Relaxed structures from a DFT study of a single Cu adatom on Ta(110) with Zn in a quarter of its top layer

They can include metastable forms and reference structures, such as a clean host or a free molecule. Learned potentials proposed many of the starting structures, and made any amorphous part.

A clean slab (Ta60Zn4), relaxed in r2SCAN+rVV10 with the first 32 atoms held:
64
Lattice="11.4114 0 0 -3.8038 10.7588 0 0 0 22.5" pbc="T T F"
Ta 0 0 2
Ta 2.853 0 2
Ta 5.706 0 2
Ta 8.559 0 2
Ta -0.951 2.69 2
Ta 1.902 2.69 2
Ta 4.755 2.69 2
Ta 7.608 2.69 2
Ta -1.902 5.38 2
Ta 0.951 5.379 2
Ta 3.804 5.38 2
Ta 6.657 5.379 2
Ta -2.853 8.069 2
Ta 0 8.069 2
Ta 2.853 8.069 2
Ta 5.706 8.069 2
Ta 0.951 1.345 4.329
Ta 3.804 1.345 4.329
Ta 6.657 1.345 4.329
Ta 9.51 1.345 4.329
Ta 0 4.035 4.329
Ta 2.853 4.035 4.329
Ta 5.706 4.035 4.329
Ta 8.559 4.035 4.329
Ta -0.951 6.724 4.329
Ta 1.902 6.724 4.329
Ta 4.755 6.724 4.329
Ta 7.608 6.724 4.329
Ta -1.902 9.414 4.329
Ta 0.951 9.414 4.329
Ta 3.804 9.414 4.329
Ta 6.657 9.414 4.329
Ta 2.849 0.003 6.632
Ta 8.555 0.003 6.632
Ta -0.947 2.687 6.632
Ta 4.758 2.687 6.632
Ta 0.947 5.382 6.632
Ta 6.653 5.382 6.632
Ta -2.849 8.067 6.632
Ta 2.857 8.067 6.632
Ta 1.931 2.731 6.657
Ta 7.637 2.731 6.657
Ta 3.775 5.338 6.657
Ta 9.481 5.338 6.657
Ta 0.029 8.11 6.657
Ta 5.735 8.11 6.657
Ta 1.873 10.718 6.657
Ta 7.579 10.718 6.657
Zn 0.951 1.345 8.823
Ta 3.804 1.345 8.8
Zn 6.657 1.345 8.823
Ta 9.51 1.345 8.8
Ta 0 4.035 8.8
Ta 5.706 4.035 8.8
Zn -0.951 6.724 8.823
Ta 1.902 6.724 8.8
Zn 4.755 6.724 8.823
Ta 7.608 6.724 8.8
Ta -1.902 9.414 8.8
Ta 3.804 9.414 8.8
Ta 2.853 4.035 8.919
Ta 8.559 4.035 8.919
Ta 0.951 9.414 8.919
Ta 6.657 9.414 8.919

A clean slab (Ta60Zn4), relaxed in PBEsol with the first 32 atoms held:
64
Lattice="11.3674 0 0 -3.7891 10.7173 0 0 0 22.4132" pbc="T T F"
Ta 0 0 1.992
Ta 2.842 0 1.992
Ta 5.684 0 1.992
Ta 8.526 0 1.992
Ta -0.947 2.679 1.992
Ta 1.895 2.679 1.992
Ta 4.736 2.679 1.992
Ta 7.578 2.679 1.992
Ta -1.895 5.359 1.992
Ta 0.947 5.359 1.992
Ta 3.789 5.359 1.992
Ta 6.631 5.359 1.992
Ta -2.842 8.038 1.992
Ta 0 8.038 1.992
Ta 2.842 8.038 1.992
Ta 5.684 8.038 1.992
Ta 0.947 1.34 4.313
Ta 3.789 1.34 4.313
Ta 6.631 1.34 4.313
Ta 9.473 1.34 4.313
Ta 0 4.019 4.313
Ta 2.842 4.019 4.313
Ta 5.684 4.019 4.313
Ta 8.525 4.019 4.313
Ta -0.947 6.698 4.313
Ta 1.895 6.698 4.313
Ta 4.736 6.698 4.313
Ta 7.578 6.698 4.313
Ta -1.895 9.378 4.313
Ta 0.947 9.378 4.313
Ta 3.789 9.378 4.313
Ta 6.631 9.378 4.313
Ta 2.838 0.003 6.606
Ta 8.522 0.003 6.606
Ta -0.943 2.677 6.606
Ta 1.921 2.717 6.627
Ta 4.74 2.677 6.606
Ta 7.605 2.717 6.627
Ta 3.763 5.321 6.627
Ta 9.446 5.321 6.627
Ta 0.943 5.361 6.606
Ta 6.627 5.361 6.606
Ta -2.838 8.035 6.606
Ta 2.846 8.035 6.606
Ta 0.026 8.075 6.627
Ta 5.71 8.075 6.627
Ta 1.868 10.68 6.627
Ta 7.552 10.68 6.627
Zn 0.947 1.34 8.808
Ta 3.789 1.34 8.761
Zn 6.631 1.34 8.808
Ta 9.473 1.34 8.761
Ta 0 4.019 8.761
Ta 5.684 4.019 8.761
Zn -0.947 6.698 8.808
Ta 1.895 6.698 8.761
Zn 4.736 6.698 8.808
Ta 7.578 6.698 8.761
Ta -1.895 9.378 8.761
Ta 3.789 9.378 8.761
Ta 2.842 4.019 8.873
Ta 8.525 4.019 8.873
Ta 0.947 9.378 8.873
Ta 6.631 9.378 8.873

A clean slab (Ta60Zn4), relaxed in RPBE with the first 32 atoms held:
64
Lattice="11.5673 0 0 -3.8558 10.9058 0 0 0 22.8073" pbc="T T F"
Ta 0 0 2.027
Ta 2.892 0 2.027
Ta 5.784 0 2.027
Ta 8.675 0 2.027
Ta -0.964 2.727 2.027
Ta 1.928 2.727 2.027
Ta 4.82 2.727 2.027
Ta 7.712 2.727 2.027
Ta -1.928 5.453 2.027
Ta 0.964 5.453 2.027
Ta 3.856 5.453 2.027
Ta 6.748 5.453 2.027
Ta -2.892 8.179 2.027
Ta 0 8.179 2.027
Ta 2.892 8.179 2.027
Ta 5.784 8.179 2.027
Ta 0.964 1.363 4.388
Ta 3.856 1.363 4.388
Ta 6.748 1.363 4.388
Ta 9.639 1.363 4.388
Ta 0 4.09 4.388
Ta 2.892 4.09 4.388
Ta 5.784 4.09 4.388
Ta 8.675 4.09 4.388
Ta -0.964 6.816 4.388
Ta 1.928 6.816 4.388
Ta 4.82 6.816 4.388
Ta 7.712 6.816 4.388
Ta -1.928 9.543 4.388
Ta 0.964 9.543 4.388
Ta 3.856 9.543 4.388
Ta 6.748 9.543 4.388
Ta 2.891 0.001 6.719
Ta 8.675 0.001 6.719
Ta -0.963 2.726 6.719
Ta 4.821 2.726 6.719
Ta 1.955 2.765 6.75
Ta 7.739 2.765 6.75
Ta 3.828 5.414 6.75
Ta 9.612 5.414 6.75
Ta 0.963 5.454 6.719
Ta 6.747 5.454 6.719
Ta -2.891 8.179 6.719
Ta 0.027 8.218 6.75
Ta 2.893 8.179 6.719
Ta 5.811 8.218 6.75
Ta 1.901 10.867 6.75
Ta 7.684 10.867 6.75
Ta 3.856 1.363 8.903
Ta 9.639 1.363 8.903
Ta 0 4.09 8.903
Ta 5.784 4.09 8.903
Ta 1.928 6.816 8.903
Ta 7.712 6.816 8.903
Ta -1.928 9.543 8.903
Ta 3.856 9.543 8.903
Zn 0.964 1.363 9.004
Zn 6.748 1.363 9.004
Ta 2.892 4.09 9.03
Ta 8.675 4.09 9.03
Zn -0.964 6.816 9.004
Zn 4.82 6.816 9.004
Ta 0.964 9.543 9.03
Ta 6.748 9.543 9.03
